Relaxed point defects in ZrO2 (Pca21)

Each is one defect in a periodic cell, named by the atoms that it adds and removes. Nearby atoms may have rearranged, and its site needn't be the most stable one. Unless it was free, the lattice is the bulk crystal's, which may come from another functional.

One interstitial H atom (HO32Zr16), relaxed in r2SCAN with the lattice free:
49
Lattice="-5.7552 -5.2178 -5.6058 4.8707 -5.2285 -4.679 -21.2415 -10.448 -1.8303" pbc="T T T"
O -20.739 -18.209 -10.256
O -12.617 -15.625 -10.105
O -10.119 -12.998 -9.358
O -1.993 -10.404 -9.184
Zr -16.743 -16.782 -9.079
Zr -14.159 -14.595 -8.814
H -19.309 -17.019 -8.548
O -21.327 -15.18 -8.42
O -18.811 -16.253 -8.206
Zr -6.174 -11.508 -8.132
O -16.064 -15.217 -7.93
Zr -3.514 -9.347 -7.903
O -19.526 -13.547 -7.536
O -10.687 -9.966 -7.463
O -16.902 -12.575 -7.295
O -8.038 -10.886 -7.248
O -14.268 -13.509 -7.058
O -5.378 -9.968 -7.019
O -11.576 -12.573 -6.803
Zr -21.427 -14.146 -6.645
O -8.961 -8.221 -6.615
Zr -18.762 -11.96 -6.42
O -6.317 -7.356 -6.359
Zr -16.118 -14.127 -6.163
O -3.636 -8.273 -6.144
Zr -13.453 -11.967 -5.949
O -0.982 -7.358 -5.931
Zr -10.815 -8.886 -5.718
O -22.958 -13.061 -5.324
Zr -5.502 -8.912 -5.267
Zr -8.133 -6.786 -5.328
O -14.823 -10.464 -5.201
O -20.292 -13.017 -5.149
Zr -2.835 -6.718 -5.043
O -17.65 -13.09 -4.912
O -12.167 -10.373 -4.882
O -9.508 -10.486 -4.724
O -12.34 -7.822 -4.46
O -4.205 -5.239 -4.264
O -9.686 -7.803 -4.186
O -1.542 -5.161 -4.039
Zr -16.37 -11.513 -3.931
O -7.006 -7.885 -3.914
Zr -13.74 -9.256 -3.756
O 1.115 -5.269 -3.8
O -18.235 -10.897 -3.029
Zr -5.726 -6.279 -2.975
Zr -3.078 -4.13 -2.769
O -7.589 -5.667 -2.103

One O vacancy (O63Zr32, charge +2), relaxed in HSE06:
95
Lattice="10.5737 0 0 5.2868 -10.1458 0 5.2868 0 -10.1966" pbc="T T T"
Zr 16.045 -8.962 -10.191
Zr 18.669 -6.269 -10.18
Zr 8.1 -1.182 -10.153
Zr 13.377 -1.223 -10.178
O 12.002 -9.978 -8.903
O 14.738 -9.993 -8.88
O 19.977 -9.975 -8.935
O 11.914 -5.389 -8.873
O 17.276 -5.245 -8.9
O 14.619 -4.903 -8.91
O 9.284 -4.826 -8.891
O 12.051 -0.176 -8.901
O 16.657 -7.892 -8.42
O 8.911 -7.354 -8.435
O 13.879 -7.32 -8.432
O 11.283 -2.927 -8.389
O 6.026 -2.785 -8.437
O 13.931 -2.207 -8.367
O 8.617 -2.128 -8.328
Zr 7.704 -3.837 -7.65
Zr 18.356 -8.951 -7.643
Zr 15.681 -6.254 -7.64
Zr 13.047 -3.9 -7.634
Zr 5.119 -1.163 -7.616
Zr 10.472 -1.229 -7.617
Zr 13.254 -9.022 -7.546
Zr 10.298 -6.051 -7.527
O 9.167 -9.943 -6.366
O 6.455 -5.239 -6.363
O 9.11 -4.868 -6.361
O 14.399 -4.918 -6.354
O 6.546 -0.179 -6.365
O 11.816 -0.159 -6.365
O 14.487 -10.019 -6.322
O 11.761 -5.189 -6.32
O 12.385 -7.859 -6.047
O 7.198 -7.916 -5.863
O 15.074 -7.356 -5.913
O 9.824 -7.254 -5.851
O 12.504 -2.838 -5.853
O 7.198 -2.883 -5.826
O 4.578 -2.192 -5.847
O 9.869 -2.213 -5.813
Zr 10.739 -8.954 -5.103
Zr 16.051 -8.967 -5.071
Zr 8.07 -6.269 -5.054
Zr 13.36 -6.265 -5.094
Zr 5.433 -3.881 -5.069
Zr 8.092 -1.228 -5.066
Zr 13.397 -1.181 -5.086
Zr 10.758 -3.85 -5.028
O 9.379 -9.96 -3.804
O 14.658 -9.987 -3.812
O 6.716 -5.251 -3.805
O 12.032 -5.245 -3.793
O 9.372 -4.91 -3.813
O 14.654 -4.916 -3.809
O 6.725 -0.166 -3.823
O 12.027 -0.176 -3.81
O 11.326 -7.916 -3.353
O 13.956 -7.314 -3.354
O 6.023 -7.949 -3.289
O 8.651 -7.285 -3.283
O 6.014 -2.866 -3.273
O 11.321 -2.877 -3.264
O 3.38 -2.217 -3.299
O 8.659 -2.231 -3.289
Zr 13.046 -8.959 -2.563
Zr 10.403 -1.216 -2.568
Zr 7.787 -8.963 -2.529
Zr 5.123 -6.273 -2.547
Zr 10.423 -6.258 -2.541
Zr 7.764 -3.904 -2.531
Zr 13.077 -3.887 -2.517
Zr 5.118 -1.191 -2.533
O 14.424 -9.994 -1.288
O 6.495 -5.258 -1.262
O 11.786 -5.253 -1.253
O 9.144 -4.905 -1.267
O 1.201 -0.226 -1.277
O 6.493 -0.182 -1.263
O 9.123 -9.979 -1.237
O 3.854 -4.932 -1.249
O 12.499 -7.935 -0.764
O 4.548 -7.31 -0.778
O 9.832 -7.305 -0.762
O 7.134 -7.947 -0.712
O 1.934 -2.867 -0.713
O 7.194 -2.894 -0.712
O 4.537 -2.214 -0.718
O 9.842 -2.213 -0.75
Zr 5.373 -9.054 -0.159
Zr 8.087 -6.281 -0.016
Zr 5.438 -3.906 -0.006
Zr 10.732 -3.889 -0.008

One O vacancy (O63Zr32, charge +1, atomic moments summing to 0.4 μB), loosely relaxed in HSE06:
95
Lattice="10.5737 0 0 5.2868 -10.1458 0 5.2868 0 -10.1966" pbc="T T T"
Zr 16.036 -8.961 -10.19
Zr 18.666 -6.264 -10.187
Zr 16.021 -3.887 -10.194
Zr 8.093 -1.18 -10.169
Zr 13.382 -1.203 -10.186
O 14.699 -9.982 -8.896
O 19.967 -9.966 -8.917
O 11.961 -5.316 -8.891
O 17.29 -5.245 -8.906
O 9.332 -4.86 -8.905
O 14.636 -4.904 -8.909
O 12.037 -0.171 -8.907
O 6.731 -0.003 -8.918
O 16.608 -7.915 -8.402
O 8.762 -7.311 -8.415
O 13.878 -7.298 -8.397
O 11.291 -2.894 -8.392
O 6.019 -2.821 -8.413
O 8.633 -2.167 -8.357
O 13.935 -2.205 -8.378
Zr 13.156 -8.999 -7.581
Zr 18.346 -8.951 -7.64
Zr 15.689 -6.255 -7.636
Zr 10.36 -6.158 -7.603
Zr 7.739 -3.865 -7.645
Zr 13.05 -3.894 -7.638
Zr 5.118 -1.173 -7.627
Zr 10.442 -1.208 -7.631
O 9.145 -9.96 -6.365
O 6.476 -5.245 -6.366
O 9.132 -4.902 -6.375
O 14.412 -4.905 -6.358
O 6.515 -0.181 -6.369
O 11.791 -0.166 -6.364
O 14.449 -9.994 -6.345
O 11.772 -5.228 -6.346
O 12.465 -7.918 -5.902
O 9.85 -7.273 -5.856
O 15.115 -7.311 -5.871
O 7.207 -7.929 -5.849
O 7.21 -2.882 -5.829
O 12.5 -2.855 -5.848
O 4.575 -2.2 -5.843
O 9.86 -2.212 -5.828
Zr 10.738 -8.958 -5.102
Zr 16.037 -8.958 -5.078
Zr 8.088 -6.267 -5.077
Zr 13.376 -6.261 -5.085
Zr 5.445 -3.885 -5.081
Zr 10.75 -3.874 -5.064
Zr 8.091 -1.209 -5.076
Zr 13.391 -1.186 -5.09
O 9.372 -9.966 -3.81
O 14.658 -9.98 -3.815
O 6.726 -5.251 -3.812
O 12.023 -5.245 -3.804
O 9.372 -4.906 -3.818
O 14.658 -4.907 -3.812
O 6.723 -0.173 -3.82
O 12.019 -0.175 -3.814
O 6.017 -7.946 -3.285
O 11.306 -7.931 -3.313
O 8.653 -7.283 -3.289
O 13.95 -7.294 -3.311
O 6.01 -2.869 -3.28
O 11.306 -2.87 -3.283
O 3.372 -2.212 -3.296
O 8.654 -2.217 -3.287
Zr 13.046 -8.96 -2.555
Zr 10.405 -1.201 -2.553
Zr 7.779 -8.964 -2.538
Zr 5.124 -6.265 -2.543
Zr 10.414 -6.262 -2.537
Zr 7.766 -3.895 -2.537
Zr 13.062 -3.885 -2.529
Zr 5.122 -1.189 -2.54
O 9.13 -9.975 -1.251
O 14.427 -9.971 -1.271
O 6.493 -5.252 -1.264
O 11.778 -5.247 -1.258
O 3.849 -4.911 -1.259
O 9.136 -4.903 -1.266
O 1.205 -0.201 -1.275
O 6.494 -0.179 -1.265
O 12.497 -7.936 -0.754
O 7.172 -7.951 -0.722
O 4.567 -7.277 -0.744
O 9.838 -7.293 -0.744
O 1.927 -2.865 -0.727
O 7.204 -2.879 -0.725
O 4.55 -2.208 -0.732
O 9.849 -2.207 -0.742
Zr 5.41 -9.006 -0.078
Zr 8.081 -6.275 -0.002
Zr 5.445 -3.888 -0.005

One O vacancy (O63Zr32), relaxed in HSE06:
95
Lattice="10.5737 0 0 5.2868 -10.1458 0 5.2868 0 -10.1966" pbc="T T T"
Zr 16.028 -8.958 -10.192
Zr 13.348 -6.284 -10.172
Zr 18.675 -6.259 -10.192
Zr 10.729 -3.878 -10.192
Zr 16.019 -3.887 -10.186
Zr 8.09 -1.174 -10.19
Zr 13.383 -1.188 -10.19
O 14.671 -9.974 -8.914
O 19.947 -9.976 -8.918
O 11.992 -5.268 -8.892
O 17.306 -5.246 -8.906
O 9.364 -4.892 -8.909
O 14.652 -4.902 -8.906
O 12.019 -0.17 -8.915
O 6.731 -0.092 -8.923
O 16.593 -7.926 -8.39
O 8.72 -7.309 -8.409
O 13.902 -7.279 -8.371
O 11.294 -2.872 -8.388
O 6.014 -2.844 -8.396
O 8.645 -2.191 -8.383
O 13.939 -2.205 -8.383
Zr 13.072 -8.956 -7.619
Zr 18.346 -8.959 -7.645
Zr 15.697 -6.252 -7.634
Zr 10.421 -6.248 -7.646
Zr 7.766 -3.877 -7.638
Zr 13.054 -3.883 -7.635
Zr 5.124 -1.169 -7.64
Zr 10.416 -1.188 -7.639
O 9.138 -9.971 -6.369
O 14.438 -9.982 -6.355
O 6.486 -5.247 -6.364
O 11.781 -5.247 -6.355
O 9.131 -4.901 -6.366
O 14.422 -4.896 -6.359
O 6.513 -0.199 -6.361
O 11.788 -0.175 -6.369
O 7.216 -7.937 -5.847
O 12.504 -7.938 -5.836
O 9.86 -7.267 -5.848
O 15.138 -7.282 -5.842
O 7.215 -2.879 -5.828
O 12.498 -2.869 -5.837
O 4.57 -2.201 -5.84
O 9.854 -2.215 -5.841
Zr 10.741 -8.955 -5.123
Zr 16.028 -8.96 -5.093
Zr 8.098 -6.259 -5.087
Zr 13.382 -6.254 -5.082
Zr 5.451 -3.881 -5.085
Zr 10.738 -3.889 -5.084
Zr 8.098 -1.193 -5.087
Zr 13.384 -1.189 -5.093
O 9.369 -9.966 -3.825
O 14.654 -9.969 -3.815
O 6.727 -5.247 -3.812
O 12.015 -5.245 -3.807
O 9.372 -4.902 -3.813
O 14.657 -4.898 -3.813
O 6.722 -0.175 -3.82
O 12.009 -0.177 -3.822
O 6.009 -7.941 -3.292
O 11.292 -7.938 -3.295
O 8.649 -7.279 -3.287
O 13.941 -7.276 -3.285
O 6.004 -2.867 -3.282
O 11.293 -2.866 -3.287
O 3.364 -2.203 -3.292
O 8.648 -2.21 -3.284
Zr 7.766 -8.967 -2.553
Zr 13.046 -8.959 -2.55
Zr 5.125 -6.259 -2.542
Zr 10.405 -6.266 -2.532
Zr 7.767 -3.891 -2.533
Zr 13.049 -3.879 -2.536
Zr 5.122 -1.18 -2.549
Zr 10.406 -1.187 -2.542
O 9.134 -9.968 -1.269
O 14.411 -9.973 -1.272
O 6.484 -5.246 -1.258
O 11.773 -5.246 -1.26
O 3.841 -4.893 -1.265
O 9.123 -4.906 -1.258
O 1.209 -0.19 -1.273
O 6.489 -0.175 -1.268
O 7.202 -7.958 -0.743
O 12.498 -7.937 -0.742
O 4.577 -7.257 -0.736
O 9.843 -7.282 -0.727
O 1.92 -2.865 -0.734
O 7.205 -2.871 -0.73
O 4.559 -2.201 -0.739
O 9.849 -2.208 -0.74
Zr 5.448 -8.953 -0.005

One O vacancy (O63Zr32, charge -1, atomic moments summing to 0.6 μB), relaxed in HSE06:
95
Lattice="10.5737 0 0 5.2868 -10.1458 0 5.2868 0 -10.1966" pbc="T T T"
Zr 18.686 -6.253 -10.192
Zr 10.722 -3.877 -10.17
Zr 16.012 -3.89 -10.179
Zr 13.308 -6.311 -10.131
O 14.658 -9.976 -8.933
O 19.937 -9.973 -8.935
O 17.314 -5.252 -8.904
O 12.023 -5.203 -8.878
O 9.37 -4.917 -8.917
O 14.666 -4.903 -8.897
O 12.012 -0.17 -8.921
O 6.708 -0.099 -8.925
O 16.592 -7.932 -8.386
O 8.736 -7.332 -8.417
O 11.293 -2.85 -8.379
O 6.017 -2.848 -8.389
O 8.644 -2.198 -8.392
O 13.945 -2.197 -8.389
O 13.9 -7.263 -8.332
Zr 18.348 -8.97 -7.654
Zr 5.132 -1.153 -7.653
Zr 13.01 -8.942 -7.603
Zr 10.467 -6.349 -7.645
Zr 15.704 -6.252 -7.632
Zr 7.784 -3.89 -7.638
Zr 13.066 -3.872 -7.628
Zr 10.404 -1.174 -7.645
O 9.14 -9.981 -6.381
O 14.448 -9.972 -6.363
O 6.5 -5.251 -6.364
O 11.805 -5.263 -6.354
O 9.144 -4.885 -6.361
O 14.44 -4.885 -6.357
O 11.794 -0.18 -6.377
O 6.551 -0.264 -6.344
O 7.228 -7.944 -5.853
O 12.541 -7.951 -5.785
O 15.16 -7.263 -5.829
O 9.862 -7.222 -5.78
O 7.23 -2.897 -5.817
O 12.497 -2.877 -5.825
O 4.571 -2.204 -5.843
O 9.859 -2.211 -5.84
Zr 10.754 -8.948 -5.164
Zr 16.026 -8.96 -5.107
Zr 8.105 -6.252 -5.088
Zr 13.392 -6.24 -5.079
Zr 5.462 -3.875 -5.091
Zr 10.734 -3.907 -5.097
Zr 8.104 -1.191 -5.09
Zr 13.387 -1.191 -5.097
O 9.363 -9.969 -3.844
O 14.653 -9.967 -3.823
O 6.727 -5.243 -3.804
O 12.011 -5.243 -3.804
O 9.368 -4.892 -3.8
O 14.656 -4.887 -3.814
O 6.721 -0.169 -3.818
O 12 -0.184 -3.833
O 6.006 -7.941 -3.312
O 11.285 -7.93 -3.283
O 8.64 -7.273 -3.278
O 13.938 -7.268 -3.287
O 5.999 -2.862 -3.283
O 11.284 -2.866 -3.287
O 3.357 -2.2 -3.29
O 8.64 -2.208 -3.273
Zr 7.764 -8.97 -2.576
Zr 13.036 -8.947 -2.556
Zr 5.123 -6.256 -2.552
Zr 5.121 -1.172 -2.559
Zr 10.388 -6.272 -2.52
Zr 7.765 -3.893 -2.519
Zr 13.038 -3.874 -2.536
Zr 10.399 -1.186 -2.545
O 9.133 -9.968 -1.286
O 14.398 -9.981 -1.287
O 11.765 -5.245 -1.254
O 3.832 -4.89 -1.269
O 1.207 -0.19 -1.277
O 6.482 -0.172 -1.271
O 6.46 -5.248 -1.244
O 9.102 -4.911 -1.243
O 7.207 -7.969 -0.792
O 4.552 -7.276 -0.788
O 12.492 -7.934 -0.737
O 9.832 -7.283 -0.707
O 1.916 -2.863 -0.734
O 7.198 -2.864 -0.73
O 4.554 -2.199 -0.742
O 9.846 -2.213 -0.74
Zr 10.734 -8.958 0.001
Zr 5.462 -8.922 -0.008
Zr 2.802 -1.168 0
Zr 8.094 -1.182 -0.003

One O vacancy (O63Zr32, charge -2), relaxed in HSE06:
95
Lattice="10.5737 0 0 5.2868 -10.1458 0 5.2868 0 -10.1966" pbc="T T T"
Zr 10.786 -8.89 -10.186
Zr 18.691 -6.249 -10.19
Zr 10.715 -3.878 -10.153
Zr 16.001 -3.892 -10.169
Zr 13.272 -6.361 -10.07
O 14.653 -9.986 -8.959
O 19.913 -9.974 -8.963
O 17.317 -5.259 -8.899
O 12.033 -5.173 -8.867
O 9.368 -4.932 -8.922
O 14.673 -4.904 -8.885
O 12.005 -0.173 -8.928
O 6.692 -0.123 -8.933
O 16.603 -7.936 -8.385
O 8.759 -7.344 -8.427
O 6.018 -2.851 -8.382
O 11.293 -2.838 -8.372
O 8.648 -2.206 -8.402
O 13.951 -2.192 -8.392
O 13.929 -7.257 -8.292
Zr 18.358 -8.979 -7.668
Zr 10.393 -1.159 -7.653
Zr 5.139 -1.122 -7.661
Zr 12.918 -8.918 -7.595
Zr 10.518 -6.442 -7.632
Zr 15.714 -6.253 -7.627
Zr 7.795 -3.897 -7.636
Zr 13.075 -3.862 -7.626
O 9.13 -10.001 -6.388
O 14.457 -9.959 -6.377
O 6.513 -5.252 -6.36
O 9.153 -4.868 -6.35
O 14.453 -4.875 -6.354
O 11.8 -0.185 -6.389
O 11.819 -5.271 -6.348
O 6.584 -0.317 -6.328
O 7.243 -7.948 -5.864
O 12.557 -7.938 -5.76
O 15.179 -7.243 -5.811
O 7.244 -2.91 -5.808
O 12.497 -2.887 -5.818
O 4.573 -2.206 -5.84
O 9.866 -2.206 -5.841
O 9.867 -7.192 -5.743
Zr 10.761 -8.947 -5.207
Zr 16.023 -8.962 -5.128
Zr 8.111 -6.244 -5.09
Zr 13.402 -6.227 -5.074
Zr 5.474 -3.867 -5.091
Zr 10.729 -3.919 -5.105
Zr 8.117 -1.187 -5.094
Zr 13.385 -1.199 -5.102
O 9.356 -9.977 -3.863
O 14.654 -9.964 -3.834
O 6.73 -5.242 -3.793
O 12.01 -5.239 -3.8
O 9.368 -4.89 -3.791
O 14.661 -4.881 -3.81
O 6.723 -0.165 -3.817
O 11.99 -0.191 -3.846
O 6.001 -7.941 -3.335
O 11.281 -7.924 -3.27
O 8.636 -7.273 -3.283
O 13.937 -7.261 -3.28
O 5.997 -2.859 -3.283
O 11.279 -2.865 -3.286
O 3.351 -2.2 -3.287
O 8.637 -2.211 -3.266
Zr 7.761 -8.976 -2.604
Zr 13.029 -8.941 -2.56
Zr 5.13 -6.257 -2.554
Zr 5.121 -1.165 -2.572
Zr 10.373 -6.278 -2.506
Zr 7.768 -3.899 -2.499
Zr 13.029 -3.873 -2.534
Zr 10.391 -1.181 -2.545
O 9.129 -9.971 -1.305
O 14.382 -9.997 -1.309
O 3.82 -4.893 -1.272
O 1.206 -0.189 -1.28
O 6.472 -0.173 -1.274
O 6.437 -5.244 -1.232
O 11.756 -5.246 -1.247
O 9.09 -4.916 -1.232
O 7.205 -7.965 -0.86
O 4.546 -7.286 -0.799
O 12.491 -7.936 -0.731
O 9.822 -7.292 -0.693
O 1.912 -2.865 -0.733
O 7.193 -2.863 -0.726
O 4.552 -2.202 -0.749
O 9.845 -2.218 -0.742
Zr 10.729 -8.962 -0.001
Zr 2.806 -1.168 -0.012
Zr 8.092 -1.177 -0.012
